Relaxed crystal structures

NaYZn2Te4 (P-3m1), relaxed in r2SCAN+rVV10:
{"group": "P-3m1", "cell": {"a": 4.325, "c": 14.791}, "sites": [["Y", "1a", 0, 0, 0], ["Na", "1b", 0, 0, 0.5], ["Te", "2d", "1/3", "2/3", 0.1178], ["Zn", "2d", "1/3", "2/3", 0.2946], ["Te", "2d", "2/3", "1/3", 0.3589]]}

YCuZn2Te4 (R3m), relaxed in r2SCAN+rVV10:
{"group": "R3m", "cell": {"a": 4.31, "c": 41.658}, "sites": [["Y", "3a", 0, 0, 0], ["Te", "3a", 0, 0, 0.378], ["Cu", "3a", 0, 0, 0.7289], ["Te", "3a", 0, 0, 0.7904], ["Zn", "3a", 0, 0, 0.1439], ["Te", "3a", 0, 0, 0.208], ["Zn", "3a", 0, 0, 0.5611], ["Te", "3a", 0, 0, 0.6251]]}

LuCuZn2Te4 (R3m), relaxed in r2SCAN+rVV10:
{"group": "R3m", "cell": {"a": 4.284, "c": 41.509}, "sites": [["Lu", "3a", 0, 0, 0], ["Te", "3a", 0, 0, 0.3767], ["Cu", "3a", 0, 0, 0.729], ["Te", "3a", 0, 0, 0.7904], ["Zn", "3a", 0, 0, 0.1444], ["Te", "3a", 0, 0, 0.2087], ["Zn", "3a", 0, 0, 0.5622], ["Te", "3a", 0, 0, 0.6266]]}

LuCuZn2Te3Se (R3m), relaxed in r2SCAN+rVV10:
{"group": "R3m", "cell": {"a": 4.241, "c": 40.524}, "sites": [["Lu", "3a", 0, 0, 0], ["Te", "3a", 0, 0, 0.3789], ["Cu", "3a", 0, 0, 0.7328], ["Te", "3a", 0, 0, 0.7956], ["Zn", "3a", 0, 0, 0.1506], ["Te", "3a", 0, 0, 0.2165], ["Zn", "3a", 0, 0, 0.5712], ["Se", "3a", 0, 0, 0.6328]]}

LuCuZnTe3 (R3m), relaxed in r2SCAN+rVV10:
{"group": "R3m", "cell": {"a": 4.279, "c": 30.984}, "sites": [["Lu", "3a", 0, 0, 0], ["Te", "3a", 0, 0, 0.7252], ["Cu", "3a", 0, 0, 0.4171], ["Te", "3a", 0, 0, 0.4996], ["Zn", "3a", 0, 0, 0.1931], ["Te", "3a", 0, 0, 0.2798]]}

LuAgZn2Te4 (R3m), relaxed in r2SCAN+rVV10:
{"group": "R3m", "cell": {"a": 4.32, "c": 43.37}, "sites": [["Lu", "3a", 0, 0, 0], ["Te", "3a", 0, 0, 0.3736], ["Ag", "3a", 0, 0, 0.7387], ["Te", "3a", 0, 0, 0.8007], ["Zn", "3a", 0, 0, 0.1532], ["Te", "3a", 0, 0, 0.2148], ["Zn", "3a", 0, 0, 0.567], ["Te", "3a", 0, 0, 0.6286]]}

LuCuCdZnTe4 (R3m), relaxed in r2SCAN+rVV10:
{"group": "R3m", "cell": {"a": 4.352, "c": 42.418}, "sites": [["Lu", "3a", 0, 0, 0], ["Te", "3a", 0, 0, 0.3752], ["Cu", "3a", 0, 0, 0.7259], ["Te", "3a", 0, 0, 0.7861], ["Cd", "3a", 0, 0, 0.1459], ["Te", "3a", 0, 0, 0.2128], ["Zn", "3a", 0, 0, 0.5651], ["Te", "3a", 0, 0, 0.6281]]}

LiLuZn2Te4 (R3m), relaxed in r2SCAN+rVV10:
{"group": "R3m", "cell": {"a": 4.298, "c": 43.555}, "sites": [["Lu", "3a", 0, 0, 0], ["Te", "3a", 0, 0, 0.3744], ["Li", "3a", 0, 0, 0.7391], ["Te", "3a", 0, 0, 0.8005], ["Zn", "3a", 0, 0, 0.1534], ["Te", "3a", 0, 0, 0.215], ["Zn", "3a", 0, 0, 0.567], ["Te", "3a", 0, 0, 0.6289]]}

LuZn2AuTe4 (R3m), relaxed in r2SCAN+rVV10:
{"group": "R3m", "cell": {"a": 4.338, "c": 42.53}, "sites": [["Lu", "3a", 0, 0, 0], ["Te", "3a", 0, 0, 0.3737], ["Au", "3a", 0, 0, 0.7356], ["Te", "3a", 0, 0, 0.7975], ["Zn", "3a", 0, 0, 0.15], ["Te", "3a", 0, 0, 0.2126], ["Zn", "3a", 0, 0, 0.5653], ["Te", "3a", 0, 0, 0.6278]]}

LuCuZn2Te4 (R3m), relaxed in r2SCAN+rVV10:
{"group": "R3m", "cell": {"a": 4.285, "c": 42.43}, "sites": [["Lu", "3a", 0, 0, 0], ["Te", "3a", 0, 0, 0.3736], ["Zn", "3a", 0, 0, 0.4343], ["Te", "3a", 0, 0, 0.7941], ["Cu", "3a", 0, 0, 0.1526], ["Te", "3a", 0, 0, 0.2115], ["Zn", "3a", 0, 0, 0.5645], ["Te", "3a", 0, 0, 0.6275]]}
